Relaxed point defects in CaAsBO5 (P31)

Each is one defect in a periodic cell, named by the atoms that it adds and removes. Nearby atoms may have rearranged, and its site needn't be the most stable one. Unless it was free, the lattice is the bulk crystal's, which may come from another functional.

One O vacancy (As9B9Ca9O44), relaxed in r2SCAN:
71
Lattice="6.8666 0 -6.7418 -3.4333 5.9467 -6.7418 0 0 20.2253" pbc="T T T"
O 3.102 5.754 -10.473
O 1.623 4.987 -8.733
As 1.97 3.558 -7.843
O 3.239 4.01 -6.766
Ca 5.434 2.425 -6.625
O -1.654 4.923 -6.514
As -0.608 5.924 -5.58
O 4.214 2.479 -4.472
Ca 2.058 3.445 -4.511
O 0.328 5.085 -4.507
O 3.142 5.667 -3.779
B 6.176 0.065 -2.368
B 2.774 5.854 -2.412
Ca 2.833 0.074 -2.275
O 2.315 2.351 -2.28
O -1.067 3.671 -2.256
O 5.427 1.341 -2.163
O 1.675 4.879 -2.037
O -2.969 5.841 -1.512
As 1.969 3.462 -1.103
B -2.963 5.382 -0.162
O 3.307 3.903 -0.096
O 3.539 0.906 -0.016
O 0.813 3.167 0.032
Ca 5.404 2.302 0.138
O -1.563 4.936 0.231
O -0.141 0.437 0.734
B 0.224 0.753 2.097
O 1.779 0.836 2.227
Ca 2.029 3.451 2.248
O 4.251 2.576 2.283
O 0.37 5.145 2.283
O -0.085 2.176 2.396
O 3.15 5.616 2.956
As -1.431 2.757 3.431
B 2.704 5.826 4.302
Ca 2.829 0.016 4.492
O 5.399 1.187 4.534
O 2.532 2.362 4.496
O 1.612 4.811 4.637
O -2.93 5.754 5.173
As 1.967 3.439 5.622
B -2.934 5.301 6.539
O 0.689 3.065 6.579
O 3.61 0.946 6.743
Ca 5.449 2.437 6.774
O 3.124 4.015 6.765
O -1.527 4.887 6.896
O -0.083 0.411 7.471
As 2.898 0.007 7.906
As -0.531 5.93 7.856
B 0.296 0.681 8.823
O 0.382 5.1 8.943
O 1.81 0.83 8.972
O 4.262 2.697 8.999
Ca 2.083 3.569 9.03
O -0.056 2.127 9.156
As -1.408 2.507 10.162
Ca 2.881 0.185 11.226
O 5.246 1.128 11.161
O 2.418 2.473 11.203
O -1.153 3.753 11.207
O -3.075 5.813 11.97
B -3.053 5.385 13.338
O 3.58 0.937 13.419
O 0.804 3.117 13.463
O -0.087 0.32 14.162
B 0.278 0.609 15.521
O 1.791 0.768 15.662
O -0.088 2.058 15.84
As -1.405 2.494 16.869
